Relaxed structures from a DFT study of the reaction H(g) + H* → H2(g) (abstraction by a radical) at a surface Si atom on H-covered Si(001)-2×1, with one P atom just under the site

They can include metastable forms and reference structures, such as a clean host or a free molecule. Learned potentials proposed many of the starting structures, and made any amorphous part.

A slab (H48PSi111, net moment 1 μB), relaxed in r2SCAN+rVV10 with the first 64 atoms held:
160
Lattice="15.3748 0 0 0 15.3748 0 0 0 25" pbc="T T F"
H 1.922 0.789 6
H 5.766 0.789 6
H 9.609 0.789 6
H 13.453 0.789 6
H 1.922 3.055 6
H 5.766 3.055 6
H 9.609 3.055 6
H 13.453 3.055 6
H 1.922 4.633 6
H 5.766 4.633 6
H 9.609 4.633 6
H 13.453 4.633 6
H 1.922 6.899 6
H 5.766 6.899 6
H 9.609 6.899 6
H 13.453 6.899 6
H 1.922 8.476 6
H 5.766 8.476 6
H 9.609 8.476 6
H 13.453 8.476 6
H 1.922 10.742 6
H 5.766 10.742 6
H 9.609 10.742 6
H 13.453 10.742 6
H 1.922 12.32 6
H 5.766 12.32 6
H 9.609 12.32 6
H 13.453 12.32 6
H 1.922 14.586 6
H 5.766 14.586 6
H 9.609 14.586 6
H 13.453 14.586 6
Si 1.922 1.922 6.968
Si 5.766 1.922 6.968
Si 9.609 1.922 6.968
Si 13.453 1.922 6.968
Si 1.922 5.766 6.968
Si 5.766 5.766 6.968
Si 9.609 5.766 6.968
Si 13.453 5.766 6.968
Si 1.922 9.609 6.968
Si 5.766 9.609 6.968
Si 9.609 9.609 6.968
Si 13.453 9.609 6.968
Si 1.922 13.453 6.968
Si 5.766 13.453 6.968
Si 9.609 13.453 6.968
Si 13.453 13.453 6.968
Si 0 1.922 8.327
Si 3.844 1.922 8.327
Si 7.687 1.922 8.327
Si 11.531 1.922 8.327
Si 0 5.766 8.327
Si 3.844 5.766 8.327
Si 7.687 5.766 8.327
Si 11.531 5.766 8.327
Si 0 9.609 8.327
Si 3.844 9.609 8.327
Si 7.687 9.609 8.327
Si 11.531 9.609 8.327
Si 0 13.453 8.327
Si 3.844 13.453 8.327
Si 7.687 13.453 8.327
Si 11.531 13.453 8.327
Si 3.872 -0.002 9.682
Si 11.562 -0.001 9.684
Si 15.336 0 9.685
Si 3.876 3.846 9.683
Si 7.659 3.842 9.673
Si 11.566 3.846 9.684
Si 15.346 3.845 9.684
Si 3.876 7.685 9.683
Si 7.659 7.689 9.673
Si 11.566 7.685 9.684
Si 15.346 7.687 9.684
Si 3.873 11.533 9.681
Si 7.655 11.533 9.682
Si 11.562 11.532 9.684
Si 15.337 11.531 9.685
Si 7.655 15.373 9.682
Si 1.927 3.842 10.959
Si 9.603 3.82 10.952
Si 1.926 7.689 10.959
Si 9.603 7.712 10.952
Si 1.919 11.533 10.955
Si 9.607 11.544 10.955
Si 1.917 15.373 10.955
Si 9.607 15.362 10.956
Si 5.779 3.826 11.112
Si 13.456 3.841 11.122
Si 5.779 7.704 11.112
Si 13.455 7.691 11.122
Si 5.763 11.542 11.114
Si 13.449 11.532 11.128
Si 5.762 15.364 11.115
Si 13.448 15.373 11.128
Si 9.646 5.766 12.213
Si 1.918 1.918 12.269
Si 9.606 1.905 12.254
Si 1.955 5.765 12.271
Si 1.918 9.612 12.269
Si 9.606 9.627 12.254
Si 1.917 13.453 12.27
Si 9.604 13.453 12.272
Si 5.755 1.908 12.509
Si 13.446 1.924 12.529
Si 5.782 5.765 12.477
Si 13.469 5.766 12.51
Si 5.755 9.623 12.509
Si 13.446 9.607 12.529
Si 5.766 13.453 12.524
Si 13.443 13.453 12.53
P 7.844 5.765 13.637
Si 7.786 1.907 13.728
Si 11.428 5.766 13.749
Si 7.786 9.624 13.727
Si 0.108 1.922 13.766
Si 3.733 1.914 13.757
Si 11.402 1.916 13.756
Si 0.131 5.765 13.762
Si 3.774 5.765 13.787
Si 0.108 9.609 13.766
Si 3.733 9.617 13.757
Si 11.402 9.615 13.756
Si 0.104 13.453 13.764
Si 3.733 13.452 13.759
Si 7.794 13.453 13.764
Si 11.41 13.453 13.768
Si 8.393 3.863 14.847
Si 8.394 7.668 14.847
Si 10.784 3.848 14.936
Si 10.785 7.683 14.936
Si 0.717 -0.001 14.982
Si 8.4 0.007 14.971
Si 10.8 0.001 14.975
Si 0.733 3.843 14.981
Si 3.143 3.834 14.983
Si 0.733 7.688 14.98
Si 3.143 7.696 14.983
Si 0.717 11.532 14.982
Si 3.125 11.534 14.981
Si 8.399 11.524 14.971
Si 10.799 11.529 14.975
Si 3.125 15.371 14.98
H 7.75 4.09 16.174
H 7.751 7.442 16.174
H 0.185 0.001 16.377
H 3.663 0.001 16.373
H 7.849 0.021 16.358
H 11.34 0.014 16.367
H 3.676 3.827 16.378
H 0.205 3.852 16.378
H 11.25 3.875 16.354
H 0.206 7.678 16.377
H 3.676 7.704 16.377
H 11.25 7.656 16.355
H 0.185 11.529 16.377
H 3.664 11.529 16.373
H 7.847 11.509 16.358
H 11.339 11.518 16.367

A slab (H47PSi111), relaxed in r2SCAN+rVV10 with the first 64 atoms held:
159
Lattice="15.3748 0 0 0 15.3748 0 0 0 25" pbc="T T F"
H 1.922 0.789 6
H 5.766 0.789 6
H 9.609 0.789 6
H 13.453 0.789 6
H 1.922 3.055 6
H 5.766 3.055 6
H 9.609 3.055 6
H 13.453 3.055 6
H 1.922 4.633 6
H 5.766 4.633 6
H 9.609 4.633 6
H 13.453 4.633 6
H 1.922 6.899 6
H 5.766 6.899 6
H 9.609 6.899 6
H 13.453 6.899 6
H 1.922 8.476 6
H 5.766 8.476 6
H 9.609 8.476 6
H 13.453 8.476 6
H 1.922 10.742 6
H 5.766 10.742 6
H 9.609 10.742 6
H 13.453 10.742 6
H 1.922 12.32 6
H 5.766 12.32 6
H 9.609 12.32 6
H 13.453 12.32 6
H 1.922 14.586 6
H 5.766 14.586 6
H 9.609 14.586 6
H 13.453 14.586 6
Si 1.922 1.922 6.968
Si 5.766 1.922 6.968
Si 9.609 1.922 6.968
Si 13.453 1.922 6.968
Si 1.922 5.766 6.968
Si 5.766 5.766 6.968
Si 9.609 5.766 6.968
Si 13.453 5.766 6.968
Si 1.922 9.609 6.968
Si 5.766 9.609 6.968
Si 9.609 9.609 6.968
Si 13.453 9.609 6.968
Si 1.922 13.453 6.968
Si 5.766 13.453 6.968
Si 9.609 13.453 6.968
Si 13.453 13.453 6.968
Si 0 1.922 8.327
Si 3.844 1.922 8.327
Si 7.687 1.922 8.327
Si 11.531 1.922 8.327
Si 0 5.766 8.327
Si 3.844 5.766 8.327
Si 7.687 5.766 8.327
Si 11.531 5.766 8.327
Si 0 9.609 8.327
Si 3.844 9.609 8.327
Si 7.687 9.609 8.327
Si 11.531 9.609 8.327
Si 0 13.453 8.327
Si 3.844 13.453 8.327
Si 7.687 13.453 8.327
Si 11.531 13.453 8.327
Si 3.87 -0.002 9.682
Si 7.652 -0.001 9.682
Si 11.562 0 9.685
Si 15.335 0.001 9.686
Si 3.876 3.848 9.685
Si 7.656 3.842 9.674
Si 11.569 3.845 9.683
Si 15.344 3.846 9.686
Si 3.879 7.684 9.686
Si 7.655 7.689 9.676
Si 11.566 7.685 9.685
Si 15.344 7.686 9.687
Si 3.879 11.53 9.687
Si 7.655 11.532 9.685
Si 11.563 11.532 9.685
Si 15.337 11.531 9.687
Si 9.605 3.833 10.946
Si 1.925 3.846 10.963
Si 1.927 7.688 10.962
Si 9.603 7.712 10.951
Si 1.92 11.53 10.957
Si 9.609 11.529 10.958
Si 1.916 15.373 10.958
Si 9.605 15.366 10.957
Si 13.447 0.001 11.134
Si 5.777 3.834 11.121
Si 13.453 3.847 11.131
Si 5.776 7.708 11.125
Si 13.454 7.694 11.129
Si 5.769 11.524 11.129
Si 13.448 11.526 11.133
Si 5.76 15.363 11.118
Si 9.62 5.772 12.236
Si 1.915 1.92 12.273
Si 9.603 1.916 12.265
Si 1.954 5.768 12.28
Si 1.922 9.611 12.277
Si 9.59 9.618 12.284
Si 9.603 13.448 12.278
Si 1.917 13.451 12.274
Si 5.748 1.91 12.512
Si 13.443 1.929 12.536
Si 5.803 5.769 12.507
Si 13.45 5.773 12.528
Si 5.79 9.613 12.546
Si 13.432 9.605 12.543
Si 5.765 13.448 12.528
Si 13.443 13.451 12.534
Si 7.774 1.93 13.739
P 7.847 5.838 13.681
Si 0.106 1.924 13.773
Si 3.728 1.917 13.764
Si 11.402 1.93 13.773
Si 0.123 5.769 13.767
Si 3.776 5.77 13.794
Si 11.4 5.807 13.769
Si 7.81 9.495 13.795
Si 0.104 9.607 13.767
Si 3.742 9.61 13.761
Si 11.392 9.583 13.781
Si 3.732 13.449 13.764
Si 7.792 13.432 13.775
Si 11.41 13.446 13.777
Si 0.104 13.45 13.768
Si 8.361 3.922 14.868
Si 8.392 0.007 14.986
Si 10.8 0.002 14.988
Si 0.729 3.848 14.987
Si 3.14 3.839 14.99
Si 10.77 3.878 14.952
Si 0.729 7.689 14.989
Si 3.14 7.698 14.995
Si 10.661 7.683 14.99
Si 0.717 11.528 14.986
Si 3.126 11.528 14.985
Si 8.384 11.474 14.98
Si 10.793 11.516 14.986
Si 0.715 15.373 14.987
Si 3.123 15.37 14.985
Si 8.215 7.602 15.233
H 7.74 4.106 16.21
H 11.293 7.656 16.345
H 0.182 0 16.381
H 3.661 0.001 16.378
H 7.854 0.023 16.378
H 11.328 0.013 16.384
H 3.671 3.825 16.385
H 0.201 3.851 16.383
H 11.216 3.885 16.376
H 0.195 7.681 16.383
H 3.671 7.704 16.389
H 0.184 11.529 16.38
H 3.662 11.532 16.378
H 7.863 11.513 16.379
H 11.327 11.526 16.38
